Relaxed structures: LaFAt2

In LaFAt2, a fraction x of the La atoms was replaced by Y. Every composition used one cell of 12 atoms with 3 of these sites, and the atoms and the lattice relaxed.

LaFAt2 (started in R3m), relaxed in BEEF-vdW (VASP):
{"group": "Cm", "cell": {"a": 7.6, "b": 4.388, "c": 9.03, "beta": 106.28}, "sites": [["At", "2a", 0.243, 0, 0.7287], ["At", "2a", 0.424, 0, 0.2722], ["F", "2a", 0.1668, 0.5, 0.0004], ["La", "2a", 0.0001, 0, 0.0004]]}

LaFAt2 (started in R3m), relaxed in r2SCAN+rVV10 (our DFT code):
{"group": "Cm", "cell": {"a": 7.464, "b": 4.312, "c": 8.509, "beta": 107.0}, "sites": [["At", "2a", 0.0708, 0.5, 0.7128], ["At", "2a", 0.262, 0.5, 0.2863], ["F", "2a", 0.3334, 0, 0.9995], ["La", "2a", 0.4999, 0.5, 0.9997]]}

LaFAt2 (R3m), relaxed in HSE06+D3(BJ) (our DFT code):
{"group": "R3m", "cell": {"a": 4.265, "c": 23.667}, "sites": [["At", "3a", 0, 0, 0.5687], ["At", "3a", 0, 0, 0.7643], ["F", "3a", 0, 0, 0.3332], ["La", "3a", 0, 0, 0.9999]]}

LaFAt2 (started in R3m), relaxed in LDA (CP2K):
{"group": "Cm", "cell": {"a": 7.376, "b": 4.259, "c": 8.352, "beta": 107.13}, "sites": [["At", "2a", 0.0707, 0.5, 0.7124], ["At", "2a", 0.2623, 0.5, 0.2866], ["F", "2a", 0.3332, 0, 0.9996], ["La", "2a", 0.4999, 0.5, 0.9996]]}

La2YF3At6 (Cm), relaxed in rVV10 (our DFT code):
{"group": "Cm", "cell": {"a": 7.419, "b": 12.848, "c": 8.471, "beta": 106.97}, "sites": [["At", "2a", 0.0757, 0.5, 0.7101], ["At", "2a", 0.2678, 0.5, 0.2888], ["At", "4b", 0.0673, 0.1642, 0.71], ["At", "4b", 0.2607, 0.1642, 0.2893], ["F", "2a", 0.3174, 0, 0.9994], ["F", "4b", 0.3409, 0.3411, 0.9993], ["La", "4b", 0.4998, 0.1667, 0.9997], ["Y", "2a", 0.5, 0.5, 0.9998]]}

La2YF3At6 (Cm), relaxed in BEEF-vdW (VASP):
{"group": "Cm", "cell": {"a": 7.482, "b": 12.963, "c": 9.003, "beta": 106.06}, "sites": [["At", "2a", 0.2393, 0, 0.7307], ["At", "2a", 0.4188, 0, 0.2704], ["At", "4b", 0.2458, 0.3355, 0.7305], ["At", "4b", 0.4257, 0.3355, 0.2703], ["F", "2a", 0.183, 0.5, 0.0004], ["F", "4b", 0.1586, 0.1586, 0.0004], ["La", "4b", 0.0002, 0.3333, 0.0005], ["Y", "2a", 0.0001, 0, 0.0003]]}

La2YF3At6 (Cm), relaxed in r2SCAN+rVV10 (our DFT code):
{"group": "Cm", "cell": {"a": 7.353, "b": 12.736, "c": 8.481, "beta": 106.8}, "sites": [["At", "2a", 0.2337, 0, 0.7159], ["At", "2a", 0.4232, 0, 0.2852], ["At", "4b", 0.2409, 0.3358, 0.7156], ["At", "4b", 0.431, 0.3357, 0.2853], ["F", "2a", 0.1827, 0.5, 0.0004], ["F", "4b", 0.1589, 0.1588, 0.0004], ["La", "4b", 0.0002, 0.3333, 0.0003], ["Y", "2a", 0.0001, 0, 0.0004]]}

La2YF3At6 (Cm), relaxed in HSE06+D3(BJ) (our DFT code):
{"group": "Cm", "cell": {"a": 7.276, "b": 12.598, "c": 8.238, "beta": 107.12}, "sites": [["At", "2a", 0.2312, 0, 0.7094], ["At", "2a", 0.4249, 0, 0.2917], ["At", "4b", 0.2388, 0.3359, 0.7089], ["At", "4b", 0.4334, 0.3358, 0.2921], ["F", "2a", 0.1821, 0.5, 0.0006], ["F", "4b", 0.1593, 0.1591, 0.0003], ["La", "4b", 0.0002, 0.3333, 0.0003], ["Y", "2a", 0, 0, 0.0003]]}

La2YF3At6 (Cm), relaxed in LDA (CP2K):
{"group": "Cm", "cell": {"a": 7.257, "b": 12.564, "c": 8.321, "beta": 106.9}, "sites": [["At", "2a", 0.0783, 0.5, 0.7149], ["At", "2a", 0.2677, 0.5, 0.284], ["At", "4b", 0.0683, 0.1636, 0.7145], ["At", "4b", 0.2584, 0.1636, 0.2845], ["F", "2a", 0.3171, 0, 0.9995], ["F", "4b", 0.3411, 0.3414, 0.9997], ["La", "4b", 0.4997, 0.1668, 0.9997], ["Y", "2a", 0.0001, 0, 0.9997]]}

LaY2F3At6 (Cm), relaxed in rVV10 (our DFT code):
{"group": "Cm", "cell": {"a": 7.311, "b": 12.664, "c": 8.435, "beta": 106.79}, "sites": [["At", "2a", 0.1019, 0, 0.2873], ["At", "2a", 0.41, 0.5, 0.7131], ["At", "4b", 0.0926, 0.3306, 0.2873], ["At", "4b", 0.4018, 0.1695, 0.7139], ["F", "2a", 0.3197, 0, 0.0003], ["F", "4b", 0.3404, 0.3265, 0.0006], ["La", "2a", 0.1669, 0.5, 0.0003], ["Y", "4b", 0.1667, 0.1666, 0.0003]]}

LaY2F3At6 (Cm), relaxed in HSE06+D3(BJ) (our DFT code):
{"group": "Cm", "cell": {"a": 7.161, "b": 12.408, "c": 8.206, "beta": 106.91}, "sites": [["At", "2a", 0.1028, 0, 0.2896], ["At", "2a", 0.4093, 0.5, 0.7109], ["At", "4b", 0.0934, 0.3305, 0.2895], ["At", "4b", 0.4011, 0.1696, 0.7117], ["F", "2a", 0.3203, 0, 0.0003], ["F", "4b", 0.34, 0.3268, 0.0006], ["La", "2a", 0.1669, 0.5, 0.0003], ["Y", "4b", 0.1667, 0.1666, 0.0003]]}

YFAt2 (Cm), relaxed in r2SCAN+D3(BJ) (our DFT code):
{"group": "Cm", "cell": {"a": 7.148, "b": 4.127, "c": 8.425, "beta": 106.43}, "sites": [["At", "2a", 0.0736, 0.5, 0.721], ["At", "2a", 0.2594, 0.5, 0.2781], ["F", "2a", 0.3332, 0, 0.9995], ["Y", "2a", 0.4999, 0.5, 0.9997]]}

YFAt2 (Cm), relaxed in rVV10 (our DFT code):
{"group": "Cm", "cell": {"a": 7.21, "b": 4.162, "c": 8.386, "beta": 106.66}, "sites": [["At", "2a", 0.2388, 0, 0.7164], ["At", "2a", 0.4282, 0, 0.2845], ["F", "2a", 0.1668, 0.5, 0.0005], ["Y", "2a", 0.0001, 0, 0.0003]]}

YFAt2 (started in Cm), relaxed in BEEF-vdW (VASP):
{"group": "R3m", "cell": {"a": 4.195, "c": 25.686}, "sites": [["At", "3a", 0, 0, 0.2451], ["At", "3a", 0, 0, 0.4219], ["F", "3a", 0, 0, 0.6668], ["Y", "3a", 0, 0, 0.0001]]}

YFAt2 (Cm), relaxed in r2SCAN+rVV10 (our DFT code):
{"group": "Cm", "cell": {"a": 7.138, "b": 4.122, "c": 8.388, "beta": 106.49}, "sites": [["At", "2a", 0.0731, 0.5, 0.7197], ["At", "2a", 0.2598, 0.5, 0.2795], ["F", "2a", 0.3332, 0, 0.9995], ["Y", "2a", 0.4999, 0.5, 0.9996]]}

YFAt2 (Cm), relaxed in HSE06+D3(BJ) (our DFT code):
{"group": "Cm", "cell": {"a": 7.053, "b": 4.079, "c": 8.168, "beta": 106.74}, "sites": [["At", "2a", 0.0708, 0.5, 0.7133], ["At", "2a", 0.2617, 0.5, 0.2857], ["F", "2a", 0.3336, 0, 0.9995], ["Y", "2a", 0, 0, 0.9997]]}

YFAt2 (Cm), relaxed in LDA (CP2K):
{"group": "Cm", "cell": {"a": 7.018, "b": 4.053, "c": 8.242, "beta": 106.5}, "sites": [["At", "2a", 0.2404, 0, 0.7212], ["At", "2a", 0.4267, 0, 0.2799], ["F", "2a", 0.1667, 0.5, 0.0004], ["Y", "2a", 0.0001, 0, 0.0002]]}
